Relaxed structures from a DFT study of Pd on Ag's site in Ag (Fm-3m)

They can include metastable forms and reference structures, such as a clean host or a free molecule. Learned potentials proposed many of the starting structures, and made any amorphous part.

A periodic cell (Ag215Pd), relaxed in r2SCAN:
216
Lattice="0 12.314 12.314 12.314 0 12.314 12.314 12.314 0" pbc="T T T"
Pd 0 0 0
Ag 2.037 2.037 0
Ag 4.099 4.099 0
Ag 6.157 6.157 0
Ag 8.215 8.215 0
Ag 10.277 10.277 0
Ag 2.037 0 2.037
Ag 0 2.037 2.037
Ag 4.101 2.049 2.049
Ag 2.049 4.101 2.049
Ag 10.265 8.213 2.049
Ag 8.213 10.265 2.049
Ag 12.314 10.277 2.037
Ag 10.277 12.314 2.037
Ag 6.156 4.104 2.052
Ag 4.104 6.156 2.052
Ag 8.21 6.158 2.052
Ag 6.158 8.21 2.052
Ag 4.099 0 4.099
Ag 2.049 2.049 4.101
Ag 6.156 2.052 4.104
Ag 0 4.099 4.099
Ag 4.103 4.103 4.103
Ag 8.209 4.105 4.105
Ag 2.052 6.156 4.104
Ag 6.157 6.157 4.104
Ag 10.262 6.158 4.104
Ag 4.105 8.209 4.105
Ag 8.211 8.211 4.103
Ag 12.314 8.215 4.099
Ag 6.158 10.262 4.104
Ag 10.265 10.265 4.101
Ag 14.363 10.265 4.101
Ag 8.215 12.314 4.099
Ag 12.314 12.314 4.107
Ag 10.265 14.363 4.101
Ag 6.157 0 6.157
Ag 4.104 2.052 6.156
Ag 8.21 2.052 6.158
Ag 2.052 4.104 6.156
Ag 6.157 4.104 6.157
Ag 10.262 4.104 6.158
Ag 0 6.157 6.157
Ag 4.104 6.157 6.157
Ag 8.21 6.157 6.157
Ag 12.314 6.157 6.157
Ag 2.052 8.21 6.158
Ag 6.157 8.21 6.157
Ag 10.262 8.21 6.156
Ag 14.366 8.21 6.156
Ag 4.104 10.262 6.158
Ag 8.21 10.262 6.156
Ag 12.314 10.262 6.157
Ag 16.418 10.262 6.156
Ag 6.157 12.314 6.157
Ag 10.262 12.314 6.157
Ag 14.366 12.314 6.157
Ag 8.21 14.366 6.156
Ag 12.314 14.366 6.157
Ag 10.262 16.418 6.156
Ag 8.215 0 8.215
Ag 10.265 2.049 8.213
Ag 6.158 2.052 8.21
Ag 4.105 4.105 8.209
Ag 8.211 4.103 8.211
Ag 12.314 4.099 8.215
Ag 2.052 6.158 8.21
Ag 6.157 6.157 8.21
Ag 10.262 6.156 8.21
Ag 14.366 6.156 8.21
Ag 0 8.215 8.215
Ag 4.103 8.211 8.211
Ag 8.209 8.209 8.209
Ag 12.314 8.209 8.209
Ag 16.419 8.209 8.209
Ag 2.049 10.265 8.213
Ag 6.156 10.262 8.21
Ag 10.262 10.262 8.209
Ag 14.366 10.262 8.209
Ag 18.472 10.262 8.21
Ag 4.099 12.314 8.215
Ag 8.209 12.314 8.209
Ag 12.314 12.314 8.21
Ag 16.419 12.314 8.209
Ag 6.156 14.366 8.21
Ag 10.262 14.366 8.209
Ag 14.366 14.366 8.209
Ag 8.209 16.419 8.209
Ag 12.314 16.419 8.209
Ag 10.262 18.472 8.21
Ag 10.277 0 10.277
Ag 8.213 2.049 10.265
Ag 12.314 2.037 10.277
Ag 6.158 4.104 10.262
Ag 10.265 4.101 10.265
Ag 14.363 4.101 10.265
Ag 4.104 6.158 10.262
Ag 8.21 6.156 10.262
Ag 12.314 6.157 10.262
Ag 16.418 6.156 10.262
Ag 2.049 8.213 10.265
Ag 6.156 8.21 10.262
Ag 10.262 8.209 10.262
Ag 14.366 8.209 10.262
Ag 18.472 8.21 10.262
Ag 0 10.277 10.277
Ag 4.101 10.265 10.265
Ag 8.209 10.262 10.262
Ag 12.314 10.261 10.261
Ag 16.419 10.262 10.262
Ag 20.527 10.265 10.265
Ag 2.037 12.314 10.277
Ag 6.157 12.314 10.262
Ag 10.261 12.314 10.261
Ag 14.366 12.314 10.261
Ag 18.471 12.314 10.262
Ag 4.101 14.363 10.265
Ag 8.209 14.366 10.262
Ag 12.314 14.366 10.261
Ag 16.419 14.366 10.262
Ag 6.156 16.418 10.262
Ag 10.262 16.419 10.262
Ag 14.366 16.419 10.262
Ag 8.21 18.472 10.262
Ag 12.314 18.471 10.262
Ag 10.265 20.527 10.265
Ag 10.277 2.037 12.314
Ag 8.215 4.099 12.314
Ag 12.314 4.107 12.314
Ag 6.157 6.157 12.314
Ag 10.262 6.157 12.314
Ag 14.366 6.157 12.314
Ag 4.099 8.215 12.314
Ag 8.209 8.209 12.314
Ag 12.314 8.21 12.314
Ag 16.419 8.209 12.314
Ag 2.037 10.277 12.314
Ag 6.157 10.262 12.314
Ag 10.261 10.261 12.314
Ag 14.366 10.261 12.314
Ag 18.471 10.262 12.314
Ag 4.107 12.314 12.314
Ag 8.21 12.314 12.314
Ag 12.314 12.314 12.314
Ag 16.418 12.314 12.314
Ag 20.521 12.314 12.314
Ag 6.157 14.366 12.314
Ag 10.261 14.366 12.314
Ag 14.366 14.366 12.314
Ag 18.471 14.366 12.314
Ag 8.209 16.419 12.314
Ag 12.314 16.418 12.314
Ag 16.419 16.419 12.314
Ag 10.262 18.471 12.314
Ag 14.366 18.471 12.314
Ag 12.314 20.521 12.314
Ag 10.265 4.101 14.363
Ag 8.21 6.156 14.366
Ag 12.314 6.157 14.366
Ag 6.156 8.21 14.366
Ag 10.262 8.209 14.366
Ag 14.366 8.209 14.366
Ag 4.101 10.265 14.363
Ag 8.209 10.262 14.366
Ag 12.314 10.261 14.366
Ag 16.419 10.262 14.366
Ag 6.157 12.314 14.366
Ag 10.261 12.314 14.366
Ag 14.366 12.314 14.366
Ag 18.471 12.314 14.366
Ag 8.209 14.366 14.366
Ag 12.314 14.366 14.366
Ag 16.419 14.366 14.366
Ag 20.527 14.363 14.363
Ag 10.262 16.419 14.366
Ag 14.366 16.419 14.366
Ag 18.472 16.418 14.366
Ag 12.314 18.471 14.366
Ag 16.418 18.472 14.366
Ag 14.363 20.527 14.363
Ag 10.262 6.156 16.418
Ag 8.209 8.209 16.419
Ag 12.314 8.209 16.419
Ag 6.156 10.262 16.418
Ag 10.262 10.262 16.419
Ag 14.366 10.262 16.419
Ag 8.209 12.314 16.419
Ag 12.314 12.314 16.418
Ag 16.419 12.314 16.419
Ag 10.262 14.366 16.419
Ag 14.366 14.366 16.419
Ag 18.472 14.366 16.418
Ag 12.314 16.419 16.419
Ag 16.419 16.419 16.419
Ag 20.525 16.417 16.417
Ag 14.366 18.472 16.418
Ag 18.471 18.471 16.418
Ag 16.417 20.525 16.417
Ag 10.262 8.21 18.472
Ag 8.21 10.262 18.472
Ag 12.314 10.262 18.471
Ag 10.262 12.314 18.471
Ag 14.366 12.314 18.471
Ag 12.314 14.366 18.471
Ag 16.418 14.366 18.472
Ag 14.366 16.418 18.472
Ag 18.471 16.418 18.471
Ag 16.418 18.471 18.471
Ag 20.524 18.471 18.471
Ag 18.471 20.524 18.471
Ag 10.265 10.265 20.527
Ag 12.314 12.314 20.521
Ag 14.363 14.363 20.527
Ag 16.417 16.417 20.525
Ag 18.471 18.471 20.524
Ag 20.525 20.525 20.525
